Relaxed structures: amorphous Ge43Sb5Te44S8

A learned potential made each cell by melting and quenching, and DFT then relaxed it at 0 K.

A cell of the glass, with its volume free (Ge42S8Sb4Te43), relaxed in r2SCAN+rVV10:
97
Lattice="14.2017 0 0 0 14.2017 0 0 0 14.2017" pbc="T T T"
Ge 8.016 11.084 0.061
S 2.506 2.493 0.822
Te 6.657 2.87 0.917
Ge 4.575 11.195 1.032
Te 0.321 5.274 1.136
Ge 7.055 0.122 1.159
Te 10.131 12.147 1.308
Ge 12.476 6.866 1.475
Te 12.624 1.939 1.692
Ge 10.178 5.798 1.798
S 6.718 10.492 1.946
Te 4.59 13.868 2.15
Ge 0.985 1.678 2.393
Te 1.219 13.242 2.44
Ge 12.614 13.444 2.427
Ge 6.538 8.108 2.451
Ge 4.312 2.778 2.557
Te 3.84 5.66 2.768
Te 3.107 9.889 2.944
Te 13.383 8.854 2.991
Ge 8.314 12.918 3.208
Te 9.224 7.979 3.402
Ge 1.291 5.422 3.569
S 10.942 4.663 3.686
Te 9.227 1.224 3.867
Te 7.048 4.582 4.069
Ge 6.664 1.949 4.634
Te 1.267 2.952 4.654
Ge 0.805 7.659 4.843
Ge 0.257 11.988 4.827
S 12.799 13.789 4.784
Ge 9.36 5.677 4.905
S 9.59 11.538 4.949
Ge 11.357 8.861 5.341
Ge 4.812 5.727 5.358
Te 6.113 8.146 5.441
Te 5.742 12.445 5.41
Sb 4.049 10.104 5.59
Ge 11.103 12.804 6.161
Te 12.847 6.642 6.268
Ge 9.798 0.912 6.509
Te 2.013 13.272 6.467
Ge 7.942 10.77 6.581
Te 11.513 2.878 6.76
Te 12.772 10.777 6.94
Ge 7.565 2.015 7.033
Ge 2.802 6.527 7.113
Ge 10.002 5.222 7.319
Te 9.417 8.367 7.437
Te 4.037 2.501 7.823
Te 1.267 4.428 7.871
Ge 4.593 12.749 7.885
Te 1.441 9.009 8.025
Te 7.593 4.353 8.187
Ge 0.743 12.083 8.519
Te 8.727 12.434 8.666
Te 6.092 0.752 8.827
Te 4.776 6.494 8.961
Sb 13.386 7.398 9.041
Te 5.469 10.309 8.953
Ge 11.245 9.294 9.2
Te 13.113 14.071 9.225
Ge 11.991 2.671 9.498
Ge 11.272 11.94 9.679
Ge 2.389 2.785 9.869
Te 11.175 5.33 10.032
Ge 3.119 8.749 10.288
Te 9.583 1.583 10.378
Ge 3.318 5.047 10.649
Ge 7.448 11.018 10.665
Te 2.591 12.619 10.67
Te 9.005 8.608 10.785
S 13.406 10.585 11.042
Ge 0.778 0.397 11.186
Ge 8.605 3.982 11.271
Te 1.441 6.718 11.578
Ge 1.42 10.337 11.551
Ge 6.274 7.072 11.873
S 10.566 12.353 11.881
Te 4.415 1.26 11.985
Te 13.973 3.039 12.178
Ge 6.339 3.013 12.467
Ge 12.011 4.809 12.49
Te 4.743 9.164 12.784
Ge 9.969 0.431 12.895
Te 4.671 5.087 12.936
Te 12.381 7.366 13.041
Te 6.637 12.985 13.006
Ge 12.5 11.494 13.051
S 13.908 13.567 13.105
Ge 12.428 1.139 13.313
Sb 9.556 8.948 13.555
Te 10.047 3.603 13.751
Ge 2.995 0.304 14.132
Sb 2.62 7.718 14.106
Te 7.729 6.873 14.156
Te 1.19 10.176 14.195

A cell of the glass, with its volume free (Ge43S8Sb6Te44), relaxed in r2SCAN+rVV10:
101
Lattice="14.417 0 0 0 14.417 0 0 0 14.417" pbc="T T T"
Te 9.35 2.681 0.08
Te 9.444 10.387 0.09
S 1.554 4.301 0.228
S 6.591 5.613 0.318
Ge 1.744 0.204 0.379
Te 3.68 7.674 0.522
Ge 1.449 12.008 0.528
Te 13.702 6.919 0.89
Te 12.688 2.937 1.246
Te 13.501 10.945 1.235
Te 10.033 6.104 1.73
Ge 0.831 2.58 1.77
Ge 1.676 5.961 1.922
Te 10.73 13.846 1.995
S 7.152 8.485 2.132
Ge 8.966 11.787 2.294
Ge 8.428 3.914 2.419
Ge 5.539 6.594 2.409
Te 3.002 10.803 2.382
Te 3.795 14.274 2.37
Te 4.243 3.8 2.509
Ge 12.546 5.237 2.807
Sb 0.664 9.344 3.046
Te 7.191 0.847 3.126
S 14.333 14.247 3.097
Ge 12.758 12.503 3.414
Ge 8.985 7.821 3.475
Te 10.542 9.981 3.489
Ge 6.848 12.548 3.705
Ge 4.749 1.698 4.143
Te 0.835 4.333 4.23
Ge 1.882 13.317 4.192
Te 10.32 3.241 4.281
Te 3.609 7.702 4.606
Ge 9.454 0.553 4.771
Ge 13.677 1.555 4.854
Te 6.818 5.201 5.004
Te 12.477 7.444 5.104
S 8.516 12.518 5.326
Te 0.191 10.896 5.383
Ge 9.9 6.911 5.706
Te 6.986 9.458 5.894
Te 1.592 0.896 6.136
Te 11.98 14.052 6.123
Ge 13.916 5.526 6.185
Ge 2.618 9.701 6.178
Te 4.943 13.535 6.272
Ge 9.174 4.575 6.403
Sb 5.486 7.106 6.677
Sb 10.82 10.949 6.931
Te 8.388 1.317 7.138
Te 3.244 4.606 7.16
Te 12.496 3.549 7.269
Ge 4.344 11.158 7.399
Ge 7.506 13.172 7.424
Ge 0.129 13.34 7.473
Sb 9.073 8.651 7.616
Ge 1.26 6.09 7.902
Ge 10.951 0.584 8.477
Te 5.742 2.6 8.549
Te 2.038 8.485 8.487
Te 13.125 10.58 8.59
Ge 3.927 0.181 8.703
Te 2.267 12.087 8.944
Te 12.143 6.979 9.203
Te 9.826 12.448 9.209
Te 13.851 0.575 9.488
Ge 3.962 4.189 9.667
Ge 12.703 4.433 9.757
Te 9.01 4.373 10.025
Ge 5.221 11.026 9.955
Ge 0.662 5.029 10.089
Te 6.023 13.571 10.109
Ge 7.794 1.944 10.21
S 2.111 3.395 10.693
Ge 14.093 8.388 10.661
Te 7.664 9.961 10.844
Ge 12.066 11.561 10.841
Te 5.153 6.159 11.085
Ge 10.378 7.276 11.36
Ge 11.115 3.459 11.501
Sb 14.4 13.08 11.472
S 0.64 6.493 11.815
Ge 3.784 11.853 11.999
Te 6.137 2.432 12.42
Te 12.08 9.264 12.413
Te 9.238 13.965 12.404
Te 2.989 14.373 12.369
S 11.226 5.512 12.723
Ge 7.948 4.469 12.803
Ge 7.961 11.672 12.802
Te 1.75 10.384 12.877
Sb 5.64 8.908 12.999
Te 13.263 0.394 13.394
Ge 13.56 4.888 13.433
Ge 4.549 5.467 13.615
Ge 11.4 12.889 13.892
Te 5.616 11.61 14.12
Ge 7.43 0.779 14.237
Ge 7.868 7.771 14.321
Ge 3.648 3.159 14.368

A cell of the glass, with its volume free (Ge43S8Sb4Te44), relaxed in r2SCAN+rVV10:
99
Lattice="14.4983 0 0 0 14.4983 0 0 0 14.4983" pbc="T T T"
Te 8.788 0.017 0.366
Ge 0.933 12.076 0.523
Ge 10.931 10.24 0.605
Te 3.364 13.529 0.557
Te 14.007 2.505 0.677
Ge 5.688 1.72 0.967
Sb 4.9 11.081 1.031
Ge 11.402 6.368 1.053
Te 0.915 6.341 1.348
Te 2.318 9.776 1.294
S 11.636 12.361 1.492
Te 10.418 3.977 1.681
Te 8.498 10.43 1.931
Te 3.604 3.32 2.039
Ge 9.512 12.991 2.451
Ge 0.671 3.978 2.649
Te 7.313 2.372 3.126
Te 13.451 9.386 3.127
Te 0.317 13.027 3.059
Ge 3.618 13.547 3.249
Ge 11.845 7.32 3.298
Ge 8.436 4.971 3.427
Te 5.627 8.69 3.511
Ge 12.258 11.814 3.757
Te 6.147 12.804 3.784
Ge 3.506 1.464 3.92
Sb 5.512 5.92 3.903
Ge 2.282 11.571 4.137
Ge 11.381 3.61 4.165
Te 12.464 1.283 4.26
Ge 9.926 10.049 4.251
S 9.959 7.72 4.402
Te 13.222 5.398 4.52
Te 2.836 6.445 4.974
Ge 5.597 1.94 5.132
S 1.914 2.212 5.318
S 9.558 4.215 5.307
Ge 0.365 0.482 5.491
Te 9.398 0.354 5.646
Ge 4.057 8.937 5.718
Ge 0.551 9.554 5.654
Ge 6.854 14.417 5.732
Te 7.834 10.098 5.951
S 6.571 5.828 6.146
S 13.758 11.345 6.536
Te 2.595 12.924 6.51
Ge 4.855 11.452 6.781
Ge 3.13 4.829 7.05
Ge 5.097 3.215 7.234
Ge 5.731 7.618 7.313
Te 13.719 7.814 7.308
Ge 11.91 9.868 7.343
S 0.973 4.433 7.43
Sb 10.841 13.132 7.443
Ge 8.498 11.803 7.803
Te 14.037 0.279 8.101
Te 9.976 7.273 8.087
Te 6.361 13.409 8.09
Te 11.054 2.87 8.341
Ge 0.767 11.822 8.33
Te 3.492 1.431 8.417
Te 1.549 9.016 8.511
Te 7.305 3.442 8.801
Ge 7.633 7.933 9.025
Te 3.933 6.426 9.069
Te 4.371 10.246 9.227
Ge 10.939 0.496 9.375
Ge 1.032 4.326 9.731
Te 12.246 10.999 9.846
Ge 0.088 1.961 10.054
Te 7.916 10.442 10.052
Ge 5.716 4.87 10.302
Te 13.409 5.921 10.337
Ge 10.729 6.116 10.348
Ge 9.672 3.868 10.396
Te 8.809 14.455 10.821
Ge 4.07 1.321 10.968
Ge 12.499 1.158 11.164
Ge 10.312 9.939 11.236
Te 7.196 6.744 11.35
Ge 4.152 11.585 11.504
Te 1.662 0.624 11.758
Te 5.493 13.791 11.898
Ge 4.725 3.478 12.104
Te 1.612 11.328 12.06
Ge 10.958 7.745 12.268
Te 11.152 3.043 12.529
Ge 13.736 4.192 12.588
Ge 10.118 13.518 12.896
Te 12.717 13.733 12.911
Te 5.558 9.985 13.044
Te 13.571 8.64 13.114
Sb 2.034 8.766 13.108
S 9.734 11.227 13.088
Te 2.67 4.564 13.237
Te 6.787 3.417 13.67
Ge 13.449 6.188 14.146
Te 9.289 7.249 14.294
Ge 2.058 2.125 14.395

A cell of the glass, with its volume free (Ge43S8Sb6Te44), relaxed in r2SCAN+rVV10:
101
Lattice="14.5336 0 0 0 14.5336 0 0 0 14.5336" pbc="T T T"
Ge 4.554 2.615 0.204
Ge 12.031 4.619 0.259
Te 7.721 14.483 0.364
Ge 7.203 8.049 0.463
Ge 2.376 1.576 0.743
Te 0.346 3.337 0.732
Ge 2.151 13.607 0.726
Te 10.093 2.568 0.844
Ge 13.668 11.29 1.156
Ge 11.927 0.714 1.266
Ge 3.553 9.919 1.275
Te 10.815 12.902 1.678
S 0.121 13.366 1.656
Te 8.364 10.149 1.799
Te 6.213 3.326 2.047
Ge 13.356 7.381 1.962
Te 4.22 12.393 2.01
Te 1.311 6.546 2.287
Ge 6.463 0.786 2.559
S 12.179 5.513 2.599
Ge 9.732 5.826 2.685
Te 6.319 6.804 2.713
Ge 9.821 8.346 3.191
Ge 2.674 8.538 3.237
Te 2.43 2.267 3.515
Ge 10.315 3.089 3.553
Te 12.294 9.178 3.608
Te 12.557 1.462 3.659
Ge 4.504 0.877 4.209
Ge 6.779 9.586 4.268
Te 1.304 10.431 4.306
Te 8.314 1.217 4.422
Ge 4.453 7.289 4.508
Ge 0.815 0.112 4.617
Ge 3.88 11.377 4.716
Te 7.152 12.357 4.677
S 3.988 5.149 4.962
S 8.785 8.681 5.227
Ge 14.512 3.951 5.352
Ge 6.048 2.264 5.657
Te 3.248 13.734 5.81
Te 13.394 12.557 5.889
Te 11.937 4.433 6.155
Te 8.251 5.006 6.204
Sb 9.778 11.238 6.248
Ge 10.323 1.252 6.657
Ge 5.442 4.608 6.696
Te 5.393 8.409 6.708
Te 0.463 1.667 6.896
Te 1.178 5.672 7.076
Ge 12.677 0.242 7.194
Ge 7.262 13.173 7.174
Sb 12.02 7.809 7.275
S 9.564 13.583 7.301
Ge 3.538 10.456 7.416
Te 6.047 0.888 7.93
Sb 9.214 7.117 7.938
Te 1.15 9.288 7.928
Sb 7.766 10.871 8.473
Ge 13.979 11.744 8.453
Te 11.265 10.241 8.572
Sb 7.939 3.452 8.829
Sb 12.179 3.468 8.777
S 9.677 1.737 8.874
Ge 14.221 5.246 9.138
Te 1.947 13.176 9.126
S 12.613 13.858 9.277
Ge 3.96 7.411 9.518
Te 3.433 4.136 9.561
Te 4.632 10.263 9.925
Te 10.059 5.194 9.96
Te 12.829 7.323 9.984
Ge 0.019 0.34 10.203
Te 8.909 12.652 10.341
Ge 0.455 9.326 10.571
Te 6.327 6.738 10.736
Ge 2.271 11.197 10.848
Ge 1.373 5.06 10.933
Ge 5.232 4.532 11.479
Te 2.14 7.445 11.742
Te 7.255 2.87 11.884
Te 12.736 2.792 12.065
Te 9.332 8.975 12.123
Te 2.276 1.369 12.315
Te 5.014 13.413 12.28
Ge 14.366 13.467 12.322
Ge 8.514 11.406 12.617
S 10.744 0.004 12.677
Ge 0.701 3.38 12.669
Te 12.782 11.327 12.83
Ge 1.996 12.386 13.082
Ge 5.932 1.068 13.324
Ge 12.824 0.548 13.473
Ge 10.554 12.496 13.596
Te 4.077 4.968 13.772
Te 5.094 9.236 13.79
Te 13.127 7.507 13.863
Ge 6.458 11.928 14.148
Ge 10.623 8.51 14.419
Te 1.334 10.075 14.378
Te 9.552 5.969 14.482

A cell of the glass, with its volume free (Ge43S8Sb4Te44), relaxed in r2SCAN+rVV10:
99
Lattice="14.2574 0 0 0 14.2574 0 0 0 14.2574" pbc="T T T"
Sb 1.721 13.175 0.145
Ge 9.744 1.051 0.228
Ge 12.096 11.532 0.228
Ge 8.905 8.235 0.319
Te 0.43 5.08 0.509
S 10.993 6.879 0.518
Te 6.484 10.407 0.465
Ge 5.602 3.952 1.341
Ge 1.755 7.159 1.416
Te 8.215 3.113 1.545
Te 13.386 13.28 1.588
Ge 5.281 6.453 1.684
Te 3.026 10.422 1.716
Te 10.34 10.361 1.749
Ge 8.113 12.076 1.935
Te 12.111 3.002 2.02
Ge 0.519 9.338 2.089
Te 1.988 1.339 2.492
Te 5.75 0.037 2.6
Ge 7.709 6.875 2.708
Sb 10.701 5.783 2.818
Ge 4.444 2.318 2.941
Ge 0.231 3.99 2.989
Te 3.264 6.173 3.456
Te 9.9 14.201 3.592
Te 13.36 6.436 3.881
Ge 7.712 1.549 4.081
Ge 2.924 11.509 4.076
Te 8.026 9.072 4.245
Ge 11.604 1.962 4.447
Ge 2.083 13.828 4.464
Te 6.688 5.289 4.577
Ge 10.579 8.217 4.646
Ge 4.557 8.547 4.706
Te 11.911 10.529 4.966
Te 5.398 11.403 5.041
Te 1.879 9.292 5.163
Te 13.801 13.855 5.259
Te 9.807 3.76 5.374
Te 4.603 2.759 5.526
Ge 9.055 12.501 5.684
Ge 14.181 2.265 6.026
Ge 3.47 0.558 6.244
Ge 12.989 5.957 6.505
Te 7.447 0.301 6.766
Ge 7.659 6.677 6.768
Ge 5.233 13.236 6.971
Te 10.912 7.449 7.215
Te 5.038 7.607 7.249
Ge 11.566 4.099 7.303
Te 1.281 5.911 7.278
Ge 13.225 10.338 7.28
Ge 13.071 12.754 7.633
Te 10.549 13.496 7.732
S 12.65 2.192 7.783
Ge 1.359 9.7 7.784
S 2.235 11.84 7.816
Te 1.696 1.303 7.932
Te 8.506 9.739 8.013
Te 7.611 4.553 8.677
Ge 6.002 9.677 8.673
Ge 3.159 3.607 8.772
Ge 5.267 11.992 9.123
Ge 10.123 4.293 9.315
Ge 2.225 7.616 9.268
S 13.793 13.611 9.598
Te 12.228 9.8 9.659
Ge 9.769 11.508 9.67
Te 4.882 1.592 9.911
Ge 13.955 4.702 9.972
Ge 2.956 12.225 9.953
Sb 10.964 1.94 10.442
Te 4.438 5.753 10.362
S 1.612 3.474 10.535
Te 7.315 12.748 10.667
Ge 8.155 7.401 10.838
Te 10.806 6.258 10.947
Ge 13.158 11.961 10.982
Te 5.524 8.888 11.172
S 2.272 10.435 11.18
Ge 3.221 0.085 11.306
Te 0.534 7.024 11.282
Ge 6.061 3.88 11.54
Te 8.679 2.115 12.132
Te 12.694 3.26 12.21
S 9.205 9.264 12.157
Ge 7.261 10.506 12.225
Ge 2.551 5.24 12.289
Te 11.095 12.785 12.368
Te 1.066 0.955 12.491
Ge 0.755 11.435 12.533
Te 7.398 6.022 13.132
Te 4.555 12.933 13.096
Sb 10.028 4.707 13.317
Te 4.307 3.009 13.566
Te 13.649 9.474 13.713
Te 3.739 7.454 13.942
Ge 6.279 0.62 14.133
S 8.333 13.432 14.254

A cell of the glass, with its volume free (Ge43S8Sb6Te44), relaxed in r2SCAN+rVV10:
101
Lattice="14.4868 0 0 0 14.4868 0 0 0 14.4868" pbc="T T T"
Te 12.289 5.851 0.131
Te 11.909 9.817 0.197
Te 0.063 13.975 0.215
Ge 7.136 5.255 0.449
Te 8.063 2.658 0.727
Ge 14.456 7.447 0.651
Te 1.786 5.211 1.002
Ge 10.76 2.916 1.261
Ge 8.848 7.041 1.287
Te 6.955 8.949 1.598
Te 10.695 0.23 1.735
Ge 2.54 13.487 1.68
Te 4.149 1.454 1.899
Te 2.95 8.466 2.089
Te 13.866 2.765 2.586
Te 5.531 5.074 2.718
Ge 11.332 9.75 2.77
Te 13.457 11.401 2.924
Ge 13.188 14.445 2.907
Te 9.314 11.457 3.008
S 13.92 7.537 3.082
Ge 5.225 7.627 3.112
Ge 6.792 2.109 3.151
Ge 10.375 7.438 3.198
Ge 2.307 10.93 3.337
Ge 12.237 5.687 3.477
S 1.315 13.854 3.702
S 7.522 14.406 3.746
Ge 1.469 7.394 4.107
Te 4.647 12.203 4.207
Ge 9.779 0.622 4.286
Ge 3.46 1.905 4.324
Te 9.403 3.471 4.258
Ge 7.328 10.091 4.296
Ge 1.201 2.941 4.442
Ge 3.086 14.095 5.112
Te 8.905 8.044 5.282
Ge 1.696 5.171 5.387
Sb 6.982 5.594 5.36
Ge 10.174 12.323 5.519
Te 12.585 0.076 5.71
Te 5.04 7.702 5.727
Te 1.711 9.518 5.661
Sb 13.921 11.717 5.708
Ge 6.498 13.94 5.934
Te 5.165 3.117 6.048
Te 11.725 10.064 6.145
Te 11.753 6.08 6.195
Ge 0.268 1.524 6.296
Te 7.837 11.679 6.728
Ge 14.198 5.494 6.848
Sb 10.4 3.396 6.952
Ge 2.797 3.772 7.227
Te 8.57 0.953 7.341
Te 1.965 14.303 7.456
Te 13.914 3.202 8.158
Te 8.411 5.11 8.188
Te 4.424 11.314 8.326
Te 0.092 7.506 8.486
Ge 6.706 2.796 8.744
Te 3.238 5.76 8.941
Te 10.385 11.55 9.049
Sb 11.798 7.959 9.262
Te 6.626 8.185 9.358
Te 11.636 1.054 9.586
Te 4.891 0.307 9.892
Ge 9.171 0.306 9.853
Ge 5.163 4.391 10.164
Ge 5.994 12.382 10.19
Sb 4.154 9.272 10.274
Ge 0.71 5.125 10.44
S 11.912 5.833 10.538
Te 0.009 13.032 10.454
Ge 9.981 4.594 10.623
Ge 12.235 11.666 10.881
Ge 8.646 12.5 10.931
Te 8.012 2.398 11.188
Ge 6.264 6.374 11.182
Te 1.623 2.384 11.319
Te 13.164 9.295 11.379
Ge 9.467 8.136 11.563
Ge 3.741 3.668 12.02
S 8.394 6.035 12.036
Ge 12.531 0.467 12.055
Ge 6.023 0.996 12.137
S 1.3 6.697 12.103
Ge 5.427 10.838 12.177
Te 10.755 12.939 12.723
Ge 13.52 4.106 12.83
Te 7.962 10.125 12.787
Ge 1.288 12.62 12.768
S 3.358 13.452 12.917
Te 11.16 2.746 12.994
Ge 2.965 5.709 13.194
Te 4.935 7.475 13.229
Te 1.815 10.202 13.418
S 4.946 2.458 13.47
Te 6.961 13.559 13.5
Ge 10.435 7.794 13.937
Ge 4.114 11.616 14.235
Sb 0.814 2.543 14.396
